Relaxed structures from a DFT study of Cu on Ni's site at the 1/2⟨110⟩ edge dislocation in Ni (Fm-3m)

They can include metastable forms and reference structures, such as a clean host or a free molecule. Learned potentials proposed many of the starting structures, and made any amorphous part.

The defect in the dipole's cell (CuNi743, net moment 477.5 μB), relaxed in RPBE with the first 504 atoms held:
744
Lattice="39.1815 0 0 0.065 24.6281 2.177 0 0 8.7077" pbc="T T T"
Ni 5.108 1.244 0.644
Ni 7.734 1.296 0.631
Ni 10.379 1.299 0.629
Ni 13.014 1.258 0.639
Ni 28.683 6.847 0.636
Ni 23.668 6.92 0.636
Ni 26.174 6.865 0.636
Ni 31.193 6.863 0.636
Ni 33.701 6.915 0.635
Ni 21.172 7.009 0.636
Ni 36.202 7.001 0.634
Ni 18.698 7.128 0.649
Ni 38.684 7.111 0.64
Ni 31.269 0.728 0.726
Ni 33.866 0.796 0.716
Ni 36.464 0.9 0.699
Ni 18.248 1.038 0.679
Ni 39.068 1.021 0.682
Ni 2.495 1.144 0.663
Ni 15.633 1.165 0.658
Ni 1.95 7.242 0.672
Ni 16.267 7.271 0.694
Ni 4.35 7.377 0.751
Ni 13.881 7.39 0.792
Ni 6.726 7.414 0.866
Ni 9.112 7.386 0.933
Ni 11.504 7.396 0.901
Ni 17.029 3.124 1.344
Ni 3.725 3.226 1.322
Ni 14.4 3.247 1.309
Ni 6.372 3.305 1.284
Ni 9.052 3.316 1.261
Ni 11.738 3.307 1.273
Ni 24.807 2.797 1.403
Ni 27.382 2.752 1.409
Ni 29.956 2.751 1.409
Ni 32.53 2.794 1.404
Ni 22.227 2.881 1.39
Ni 35.106 2.874 1.392
Ni 19.637 2.994 1.37
Ni 37.691 2.981 1.375
Ni 1.107 3.103 1.352
Ni 29.931 8.911 1.356
Ni 32.411 8.943 1.363
Ni 34.887 9.013 1.372
Ni 37.35 9.117 1.386
Ni 0.614 9.246 1.412
Ni 17.6 9.268 1.424
Ni 34.765 15.207 1.408
Ni 3.046 9.382 1.454
Ni 15.171 9.404 1.471
Ni 5.475 9.473 1.51
Ni 12.743 9.474 1.529
Ni 37.196 15.342 1.452
Ni 0.458 15.472 1.48
Ni 2.919 15.581 1.495
Ni 5.393 15.655 1.505
Ni 7.874 15.692 1.512
Ni 10.355 15.694 1.513
Ni 12.835 15.663 1.506
Ni 7.901 9.487 1.557
Ni 10.321 9.48 1.565
Ni 7.706 5.32 1.839
Ni 10.4 5.315 1.826
Ni 4.979 5.29 1.928
Ni 13.115 5.297 1.888
Ni 18.449 5.08 2.047
Ni 2.304 5.186 2.016
Ni 15.824 5.208 1.991
Ni 26.131 4.813 2.101
Ni 28.675 4.793 2.104
Ni 31.219 4.811 2.102
Ni 23.583 4.872 2.093
Ni 33.765 4.868 2.095
Ni 21.026 4.964 2.076
Ni 36.318 4.956 2.081
Ni 38.884 5.065 2.058
Ni 33.618 11.035 2.101
Ni 36.073 11.129 2.122
Ni 38.519 11.255 2.146
Ni 6.521 23.87 2.143
Ni 9.123 23.899 2.14
Ni 11.729 23.88 2.143
Ni 1.777 11.389 2.175
Ni 4.22 11.498 2.208
Ni 13.998 11.509 2.219
Ni 6.668 11.551 2.242
Ni 35.863 17.345 2.189
Ni 38.304 17.478 2.225
Ni 1.602 17.592 2.234
Ni 4.101 17.68 2.233
Ni 6.608 17.737 2.232
Ni 11.627 17.743 2.233
Ni 9.118 17.758 2.233
Ni 32.679 23.351 2.227
Ni 35.293 23.446 2.207
Ni 37.903 23.568 2.189
Ni 1.325 23.69 2.171
Ni 3.924 23.797 2.155
Ni 14.329 23.814 2.152
Ni 9.111 11.559 2.261
Ni 11.552 11.55 2.251
Ni 1.19 1.083 2.85
Ni 16.941 1.103 2.846
Ni 3.801 1.199 2.83
Ni 14.324 1.217 2.825
Ni 6.419 1.277 2.813
Ni 9.055 1.302 2.806
Ni 11.7 1.285 2.81
Ni 29.938 6.85 2.813
Ni 24.92 6.888 2.813
Ni 27.428 6.852 2.813
Ni 32.447 6.885 2.813
Ni 22.418 6.961 2.812
Ni 34.953 6.954 2.812
Ni 19.931 7.065 2.817
Ni 37.446 7.053 2.812
Ni 0.732 7.174 2.829
Ni 17.476 7.196 2.843
Ni 34.812 13.142 2.85
Ni 29.968 0.711 2.905
Ni 32.568 0.757 2.899
Ni 35.164 0.845 2.885
Ni 37.765 0.959 2.868
Ni 3.156 7.313 2.882
Ni 15.07 7.342 2.914
Ni 37.253 13.266 2.881
Ni 0.512 13.399 2.909
Ni 2.961 13.516 2.931
Ni 5.305 19.762 2.947
Ni 7.85 19.805 2.942
Ni 10.393 19.809 2.942
Ni 12.938 19.773 2.947
Ni 5.539 7.412 2.986
Ni 12.693 7.405 3.028
Ni 5.42 13.593 2.951
Ni 7.882 13.627 2.967
Ni 10.342 13.628 2.97
Ni 12.802 13.6 2.956
Ni 36.792 19.465 3.01
Ni 0.195 19.583 2.977
Ni 2.755 19.685 2.958
Ni 7.917 7.398 3.088
Ni 10.31 7.385 3.107
Ni 34.149 19.347 3.078
Ni 7.709 3.316 3.446
Ni 10.396 3.313 3.439
Ni 38.988 3.041 3.541
Ni 18.335 3.058 3.535
Ni 2.413 3.166 3.515
Ni 15.718 3.189 3.505
Ni 5.044 3.275 3.48
Ni 13.074 3.287 3.467
Ni 31.171 8.923 3.536
Ni 33.65 8.973 3.544
Ni 28.669 2.746 3.586
Ni 23.518 2.835 3.574
Ni 26.095 2.769 3.584
Ni 31.243 2.767 3.585
Ni 33.817 2.83 3.576
Ni 20.934 2.935 3.558
Ni 36.397 2.925 3.561
Ni 36.121 9.061 3.555
Ni 38.576 9.179 3.574
Ni 1.832 9.315 3.608
Ni 16.385 9.34 3.623
Ni 35.98 15.273 3.609
Ni 38.416 15.409 3.645
Ni 3.975 21.765 3.647
Ni 6.55 21.832 3.638
Ni 11.697 21.841 3.638
Ni 14.274 21.78 3.647
Ni 9.123 21.859 3.636
Ni 4.26 9.437 3.658
Ni 13.957 9.45 3.677
Ni 6.689 9.487 3.714
Ni 9.111 9.482 3.743
Ni 11.531 9.481 3.729
Ni 1.686 15.53 3.666
Ni 4.155 15.623 3.677
Ni 6.633 15.678 3.686
Ni 9.115 15.697 3.69
Ni 11.595 15.683 3.687
Ni 35.373 21.423 3.711
Ni 37.983 21.548 3.684
Ni 1.394 21.666 3.663
Ni 9.055 5.318 4.001
Ni 11.751 5.312 4.023
Ni 6.346 5.315 4.052
Ni 14.48 5.262 4.12
Ni 19.742 5.019 4.241
Ni 37.598 5.008 4.248
Ni 0.997 5.125 4.218
Ni 17.145 5.144 4.201
Ni 3.63 5.245 4.156
Ni 24.858 4.838 4.275
Ni 27.404 4.798 4.28
Ni 29.947 4.797 4.28
Ni 32.491 4.835 4.277
Ni 22.306 4.915 4.263
Ni 35.04 4.909 4.266
Ni 32.387 11.005 4.269
Ni 34.847 11.077 4.288
Ni 37.297 11.19 4.31
Ni 0.557 11.322 4.337
Ni 34.66 17.274 4.329
Ni 2.625 23.747 4.339
Ni 5.222 23.839 4.325
Ni 15.63 23.765 4.337
Ni 7.821 23.89 4.318
Ni 10.426 23.895 4.318
Ni 13.029 23.852 4.323
Ni 2.998 11.449 4.368
Ni 5.444 11.532 4.402
Ni 12.774 11.536 4.413
Ni 15.22 11.467 4.377
Ni 7.89 11.559 4.431
Ni 10.331 11.557 4.436
Ni 37.078 17.414 4.389
Ni 0.359 17.538 4.409
Ni 2.849 17.64 4.411
Ni 5.354 17.713 4.409
Ni 12.881 17.723 4.41
Ni 7.863 17.752 4.409
Ni 10.373 17.755 4.41
Ni 33.986 23.393 4.394
Ni 36.598 23.506 4.375
Ni 39.206 23.63 4.357
Ni 18.248 1.038 5.032
Ni 39.068 1.021 5.036
Ni 2.495 1.144 5.017
Ni 5.109 1.244 4.998
Ni 15.633 1.165 5.012
Ni 7.734 1.296 4.985
Ni 10.379 1.299 4.983
Ni 13.014 1.258 4.993
Ni 28.683 6.847 4.99
Ni 23.668 6.92 4.989
Ni 26.174 6.865 4.99
Ni 31.193 6.863 4.99
Ni 33.701 6.915 4.989
Ni 21.172 7.009 4.99
Ni 36.202 7.001 4.988
Ni 18.698 7.128 5.003
Ni 38.684 7.111 4.994
Ni 1.95 7.242 5.026
Ni 16.267 7.271 5.048
Ni 33.589 13.097 5.01
Ni 36.033 13.2 5.043
Ni 31.269 0.728 5.08
Ni 33.866 0.796 5.069
Ni 36.464 0.9 5.053
Ni 4.35 7.376 5.105
Ni 13.881 7.39 5.146
Ni 38.473 13.333 5.073
Ni 1.735 13.461 5.097
Ni 4.189 13.56 5.118
Ni 6.651 13.615 5.137
Ni 9.112 13.63 5.148
Ni 11.572 13.618 5.142
Ni 14.032 13.571 5.123
Ni 1.477 19.636 5.143
Ni 4.031 19.727 5.128
Ni 6.578 19.788 5.12
Ni 9.122 19.812 5.119
Ni 11.665 19.796 5.121
Ni 6.726 7.414 5.22
Ni 35.48 19.403 5.214
Ni 38.089 19.525 5.168
Ni 9.112 7.386 5.287
Ni 11.504 7.395 5.255
Ni 6.372 3.305 5.638
Ni 9.051 3.316 5.615
Ni 11.738 3.307 5.626
Ni 22.227 2.881 5.744
Ni 35.106 2.874 5.746
Ni 19.637 2.994 5.724
Ni 37.691 2.981 5.728
Ni 1.107 3.103 5.706
Ni 17.029 3.124 5.698
Ni 3.725 3.226 5.675
Ni 14.4 3.247 5.663
Ni 29.931 8.911 5.71
Ni 32.411 8.943 5.716
Ni 34.887 9.013 5.726
Ni 37.35 9.117 5.739
Ni 24.807 2.797 5.757
Ni 27.382 2.752 5.762
Ni 29.956 2.751 5.763
Ni 32.53 2.794 5.758
Ni 0.614 9.246 5.765
Ni 17.6 9.268 5.778
Ni 3.046 9.382 5.808
Ni 15.171 9.404 5.825
Ni 34.765 15.207 5.761
Ni 37.196 15.342 5.806
Ni 0.458 15.472 5.834
Ni 2.919 15.581 5.849
Ni 0.1 21.609 5.85
Ni 2.686 21.719 5.832
Ni 5.263 21.803 5.819
Ni 12.985 21.815 5.818
Ni 7.837 21.851 5.813
Ni 10.41 21.855 5.814
Ni 5.475 9.473 5.864
Ni 7.901 9.487 5.911
Ni 10.321 9.48 5.919
Ni 12.743 9.474 5.883
Ni 5.393 15.655 5.858
Ni 7.874 15.692 5.866
Ni 10.355 15.694 5.867
Ni 12.835 15.663 5.86
Ni 34.06 21.365 5.905
Ni 36.681 21.485 5.874
Ni 7.706 5.32 6.193
Ni 10.4 5.315 6.18
Ni 13.115 5.297 6.241
Ni 15.824 5.208 6.345
Ni 4.98 5.29 6.282
Ni 23.583 4.872 6.447
Ni 33.765 4.868 6.449
Ni 21.026 4.964 6.43
Ni 36.318 4.956 6.435
Ni 18.449 5.08 6.401
Ni 38.884 5.065 6.412
Ni 2.304 5.186 6.37
Ni 26.131 4.813 6.455
Ni 28.675 4.793 6.458
Ni 31.219 4.811 6.456
Ni 33.618 11.035 6.455
Ni 36.073 11.129 6.476
Ni 38.519 11.255 6.5
Ni 1.777 11.389 6.529
Ni 35.863 17.345 6.543
Ni 37.903 23.568 6.542
Ni 1.325 23.69 6.525
Ni 3.924 23.797 6.508
Ni 14.329 23.814 6.506
Ni 6.521 23.87 6.497
Ni 9.123 23.899 6.494
Ni 11.729 23.88 6.496
Ni 4.22 11.498 6.562
Ni 13.998 11.509 6.572
Ni 6.668 11.551 6.596
Ni 9.111 11.559 6.614
Ni 11.552 11.55 6.605
Ni 38.304 17.478 6.579
Ni 1.602 17.592 6.588
Ni 4.101 17.68 6.587
Ni 6.608 17.737 6.586
Ni 11.627 17.743 6.587
Ni 9.118 17.758 6.587
Ni 32.679 23.351 6.581
Ni 35.293 23.446 6.561
Ni 35.164 0.845 7.239
Ni 37.765 0.959 7.222
Ni 1.19 1.083 7.204
Ni 16.941 1.103 7.2
Ni 3.801 1.199 7.184
Ni 14.324 1.217 7.179
Ni 6.419 1.277 7.167
Ni 9.056 1.302 7.16
Ni 11.699 1.285 7.164
Ni 29.938 6.85 7.167
Ni 24.92 6.888 7.167
Ni 27.428 6.852 7.167
Ni 32.447 6.885 7.167
Ni 22.418 6.961 7.166
Ni 34.953 6.954 7.166
Ni 19.931 7.065 7.171
Ni 37.446 7.053 7.167
Ni 0.732 7.174 7.183
Ni 17.476 7.196 7.197
Ni 3.156 7.313 7.236
Ni 34.812 13.142 7.204
Ni 37.253 13.266 7.235
Ni 29.968 0.711 7.259
Ni 32.568 0.757 7.253
Ni 15.07 7.342 7.268
Ni 5.539 7.412 7.34
Ni 0.512 13.399 7.263
Ni 2.961 13.516 7.285
Ni 5.42 13.593 7.305
Ni 7.882 13.627 7.321
Ni 10.342 13.628 7.324
Ni 12.802 13.6 7.31
Ni 0.195 19.583 7.331
Ni 2.755 19.685 7.312
Ni 5.305 19.762 7.3
Ni 7.85 19.805 7.296
Ni 10.393 19.809 7.296
Ni 12.938 19.773 7.301
Ni 7.917 7.398 7.442
Ni 12.694 7.405 7.382
Ni 34.149 19.347 7.432
Ni 36.792 19.465 7.364
Ni 10.31 7.385 7.461
Ni 5.044 3.275 7.834
Ni 7.709 3.316 7.8
Ni 10.396 3.314 7.793
Ni 13.074 3.287 7.821
Ni 28.669 2.746 7.94
Ni 23.518 2.835 7.928
Ni 26.095 2.769 7.938
Ni 31.243 2.767 7.939
Ni 33.817 2.83 7.93
Ni 20.934 2.935 7.912
Ni 36.397 2.925 7.915
Ni 38.988 3.041 7.895
Ni 18.335 3.058 7.889
Ni 2.413 3.167 7.869
Ni 15.718 3.19 7.859
Ni 31.171 8.923 7.89
Ni 33.65 8.973 7.898
Ni 36.121 9.061 7.909
Ni 38.576 9.179 7.928
Ni 1.832 9.315 7.962
Ni 16.385 9.34 7.977
Ni 4.26 9.437 8.012
Ni 13.957 9.45 8.031
Ni 35.98 15.273 7.963
Ni 38.416 15.409 7.999
Ni 1.686 15.53 8.02
Ni 4.155 15.623 8.031
Ni 6.633 15.678 8.04
Ni 9.115 15.697 8.045
Ni 11.595 15.683 8.042
Ni 37.984 21.548 8.038
Ni 1.394 21.666 8.017
Ni 3.975 21.765 8.001
Ni 6.55 21.832 7.992
Ni 11.697 21.841 7.992
Ni 14.274 21.78 8.001
Ni 9.123 21.859 7.99
Ni 6.689 9.487 8.068
Ni 9.111 9.482 8.098
Ni 11.531 9.481 8.083
Ni 35.373 21.423 8.065
Ni 6.346 5.315 8.406
Ni 9.054 5.318 8.355
Ni 11.751 5.312 8.377
Ni 3.63 5.245 8.51
Ni 14.48 5.262 8.474
Ni 24.858 4.838 8.629
Ni 27.404 4.798 8.634
Ni 29.947 4.797 8.635
Ni 32.491 4.835 8.631
Ni 22.306 4.915 8.617
Ni 35.04 4.909 8.62
Ni 19.742 5.019 8.595
Ni 37.598 5.008 8.602
Ni 0.997 5.125 8.572
Ni 17.145 5.144 8.556
Ni 32.387 11.005 8.623
Ni 34.847 11.077 8.642
Ni 37.297 11.19 8.664
Ni 0.557 11.322 8.691
Ni 2.998 11.449 8.722
Ni 15.22 11.467 8.731
Ni 34.66 17.274 8.683
Ni 37.078 17.414 8.743
Ni 33.986 23.393 8.749
Ni 36.598 23.506 8.729
Ni 39.206 23.63 8.711
Ni 2.625 23.747 8.694
Ni 5.222 23.839 8.679
Ni 15.63 23.765 8.691
Ni 7.821 23.89 8.672
Ni 10.426 23.895 8.672
Ni 13.029 23.852 8.677
Ni 5.444 11.532 8.757
Ni 12.774 11.536 8.767
Ni 7.89 11.559 8.785
Ni 10.331 11.557 8.79
Ni 0.359 17.538 8.763
Ni 2.85 17.64 8.765
Ni 5.354 17.713 8.763
Ni 12.881 17.723 8.764
Ni 7.863 17.752 8.763
Ni 10.373 17.755 8.764
Ni 33.589 13.097 9.364
Ni 36.033 13.2 9.397
Ni 38.473 13.333 9.427
Ni 1.735 13.461 9.452
Ni 4.189 13.56 9.472
Ni 6.651 13.615 9.491
Ni 9.112 13.63 9.502
Ni 11.572 13.618 9.496
Ni 14.032 13.571 9.477
Ni 38.089 19.525 9.522
Ni 1.477 19.636 9.497
Ni 4.031 19.727 9.482
Ni 6.578 19.788 9.475
Ni 9.121 19.812 9.473
Ni 11.665 19.796 9.475
Ni 35.48 19.403 9.569
Ni 36.681 21.485 10.228
Ni 0.1 21.609 10.204
Ni 2.686 21.719 10.186
Ni 5.263 21.803 10.173
Ni 12.985 21.815 10.173
Ni 7.837 21.851 10.168
Ni 10.41 21.855 10.168
Ni 34.06 21.365 10.259
Ni 26.061 0.732 0.726
Ni 28.666 0.707 0.729
Ni 23.459 0.803 0.715
Ni 20.857 0.911 0.698
Ni 25.069 15.128 1.342
Ni 24.97 8.947 1.364
Ni 27.449 8.913 1.356
Ni 22.498 9.02 1.375
Ni 20.04 9.13 1.393
Ni 32.336 15.127 1.351
Ni 22.634 15.197 1.402
Ni 20.208 15.351 1.45
Ni 17.766 15.488 1.479
Ni 15.307 15.595 1.496
Ni 28.706 17.22 1.932
Ni 26.325 17.206 1.973
Ni 31.091 17.194 1.987
Ni 23.775 11.041 2.103
Ni 26.234 10.989 2.083
Ni 28.695 10.974 2.074
Ni 31.156 10.986 2.083
Ni 21.321 11.137 2.126
Cu 23.935 17.241 2.091
Ni 33.468 17.216 2.102
Ni 18.879 11.272 2.152
Ni 16.441 11.409 2.183
Ni 21.53 17.346 2.187
Ni 19.104 17.492 2.224
Ni 16.632 17.608 2.234
Ni 14.133 17.693 2.233
Ni 27.408 23.312 2.239
Ni 30.051 23.307 2.239
Ni 24.773 23.358 2.228
Ni 22.154 23.456 2.208
Ni 19.54 23.582 2.188
Ni 16.931 23.709 2.169
Ni 27.478 13.049 2.787
Ni 29.919 13.046 2.788
Ni 25.033 13.073 2.814
Ni 32.365 13.067 2.815
Ni 27.363 0.713 2.905
Ni 24.76 0.762 2.898
Ni 22.159 0.853 2.884
Ni 19.553 0.974 2.866
Ni 22.588 13.147 2.851
Ni 20.149 13.278 2.883
Ni 17.709 13.417 2.911
Ni 15.26 13.531 2.935
Ni 20.645 19.477 3.018
Ni 18.051 19.599 2.981
Ni 15.488 19.701 2.959
Ni 23.29 19.378 3.103
Ni 26.022 19.294 3.191
Ni 28.724 19.288 3.22
Ni 31.427 19.287 3.181
Ni 26.209 8.925 3.536
Ni 28.69 8.908 3.532
Ni 23.733 8.979 3.546
Ni 26.277 15.127 3.496
Ni 28.7 15.124 3.477
Ni 31.122 15.117 3.501
Ni 21.267 9.071 3.56
Ni 18.818 9.197 3.583
Ni 23.85 15.156 3.559
Ni 33.55 15.156 3.557
Ni 21.427 15.282 3.606
Ni 18.991 15.424 3.644
Ni 16.54 15.546 3.665
Ni 14.072 15.634 3.678
Ni 32.739 21.32 3.747
Ni 22.065 21.436 3.717
Ni 19.452 21.562 3.686
Ni 16.857 21.683 3.663
Ni 24.713 21.331 3.751
Ni 27.385 21.293 3.781
Ni 30.07 21.289 3.779
Ni 27.505 17.219 4.119
Ni 29.9 17.211 4.126
Ni 25.126 17.198 4.221
Ni 32.28 17.189 4.22
Ni 25.005 11.01 4.269
Ni 27.465 10.979 4.253
Ni 29.925 10.977 4.254
Ni 22.547 11.083 4.292
Ni 20.099 11.203 4.315
Ni 17.66 11.342 4.344
Ni 22.736 17.281 4.334
Ni 20.329 17.426 4.389
Ni 17.871 17.554 4.409
Ni 15.384 17.655 4.411
Ni 26.088 23.328 4.412
Ni 28.729 23.303 4.417
Ni 31.367 23.322 4.411
Ni 23.463 23.401 4.396
Ni 20.846 23.517 4.375
Ni 18.234 23.647 4.356
Ni 28.698 13.046 4.961
Ni 23.81 13.102 5.011
Ni 26.256 13.057 4.975
Ni 31.141 13.051 4.976
Ni 21.368 13.21 5.044
Ni 26.06 0.731 5.079
Ni 28.665 0.706 5.082
Ni 23.46 0.802 5.069
Ni 20.857 0.91 5.052
Ni 18.929 13.348 5.074
Ni 16.486 13.479 5.1
Ni 14.212 19.742 5.129
Ni 16.767 19.654 5.145
Ni 21.955 19.415 5.228
Ni 19.341 19.54 5.173
Ni 24.656 19.316 5.32
Ni 32.793 19.306 5.308
Ni 27.38 19.291 5.39
Ni 30.07 19.285 5.388
Ni 24.97 8.947 5.718
Ni 27.449 8.913 5.71
Ni 22.498 9.02 5.729
Ni 20.04 9.131 5.747
Ni 25.068 15.133 5.702
Ni 27.491 15.124 5.658
Ni 29.911 15.119 5.661
Ni 32.336 15.127 5.704
Ni 22.638 15.213 5.761
Ni 20.209 15.353 5.804
Ni 17.767 15.488 5.833
Ni 15.307 15.595 5.849
Ni 15.564 21.736 5.831
Ni 26.043 21.303 5.944
Ni 31.409 21.296 5.942
Ni 23.385 21.372 5.909
Ni 20.756 21.498 5.879
Ni 18.152 21.625 5.851
Ni 28.728 21.29 5.961
Ni 26.315 17.206 6.331
Ni 28.705 17.221 6.285
Ni 31.092 17.194 6.341
Ni 26.235 10.99 6.436
Ni 28.695 10.974 6.428
Ni 31.156 10.986 6.437
Ni 23.935 17.223 6.443
Ni 23.775 11.042 6.456
Ni 21.322 11.139 6.479
Ni 18.879 11.271 6.505
Ni 16.441 11.409 6.537
Ni 33.468 17.216 6.456
Ni 21.541 17.352 6.538
Ni 19.539 23.583 6.543
Ni 16.931 23.709 6.523
Ni 19.105 17.492 6.578
Ni 16.63 17.608 6.588
Ni 14.133 17.693 6.587
Ni 27.406 23.31 6.592
Ni 30.051 23.307 6.592
Ni 24.773 23.356 6.582
Ni 22.154 23.454 6.563
Ni 27.478 13.049 7.141
Ni 29.919 13.046 7.142
Ni 22.159 0.853 7.238
Ni 19.554 0.973 7.219
Ni 22.588 13.149 7.205
Ni 25.034 13.073 7.169
Ni 32.365 13.067 7.169
Ni 20.148 13.277 7.236
Ni 27.363 0.713 7.258
Ni 24.76 0.762 7.252
Ni 17.708 13.416 7.265
Ni 15.26 13.531 7.288
Ni 18.051 19.599 7.334
Ni 15.488 19.701 7.313
Ni 23.302 19.354 7.447
Ni 20.642 19.477 7.373
Ni 26.028 19.299 7.539
Ni 31.427 19.287 7.535
Ni 28.724 19.288 7.575
Ni 28.701 15.124 7.831
Ni 26.21 8.925 7.89
Ni 28.69 8.908 7.886
Ni 23.733 8.978 7.9
Ni 21.266 9.071 7.913
Ni 18.817 9.197 7.937
Ni 26.282 15.125 7.853
Ni 31.122 15.117 7.855
Ni 23.853 15.165 7.909
Ni 33.551 15.156 7.911
Ni 21.424 15.278 7.961
Ni 18.99 15.423 7.998
Ni 16.539 15.546 8.019
Ni 14.072 15.634 8.032
Ni 19.453 21.562 8.041
Ni 16.857 21.684 8.017
Ni 24.711 21.33 8.104
Ni 27.385 21.295 8.134
Ni 30.07 21.289 8.133
Ni 32.739 21.32 8.101
Ni 22.07 21.429 8.069
Ni 25.129 17.206 8.547
Ni 27.508 17.219 8.471
Ni 29.902 17.211 8.478
Ni 25.004 11.009 8.623
Ni 27.464 10.98 8.607
Ni 29.925 10.976 8.607
Ni 22.547 11.082 8.645
Ni 32.28 17.189 8.574
Ni 20.099 11.203 8.669
Ni 17.66 11.342 8.698
Ni 22.742 17.273 8.662
Ni 20.332 17.424 8.74
Ni 23.462 23.401 8.749
Ni 20.847 23.516 8.729
Ni 18.234 23.647 8.71
Ni 17.872 17.553 8.761
Ni 15.384 17.655 8.765
Ni 26.087 23.328 8.766
Ni 28.729 23.304 8.771
Ni 31.367 23.322 8.765
Ni 28.699 13.046 9.315
Ni 26.257 13.055 9.329
Ni 31.141 13.051 9.33
Ni 23.81 13.101 9.363
Ni 21.365 13.203 9.397
Ni 18.928 13.348 9.428
Ni 16.485 13.478 9.454
Ni 19.343 19.539 9.528
Ni 14.212 19.742 9.483
Ni 16.768 19.653 9.499
Ni 21.965 19.406 9.581
Ni 24.675 19.336 9.666
Ni 27.376 19.292 9.745
Ni 30.07 19.285 9.741
Ni 32.793 19.306 9.662
Ni 27.492 15.123 10.012
Ni 29.912 15.118 10.014
Ni 20.76 21.494 10.23
Ni 18.153 21.625 10.205
Ni 15.564 21.736 10.185
Ni 26.048 21.309 10.302
Ni 28.728 21.29 10.315
Ni 31.409 21.296 10.296
Ni 23.385 21.374 10.263
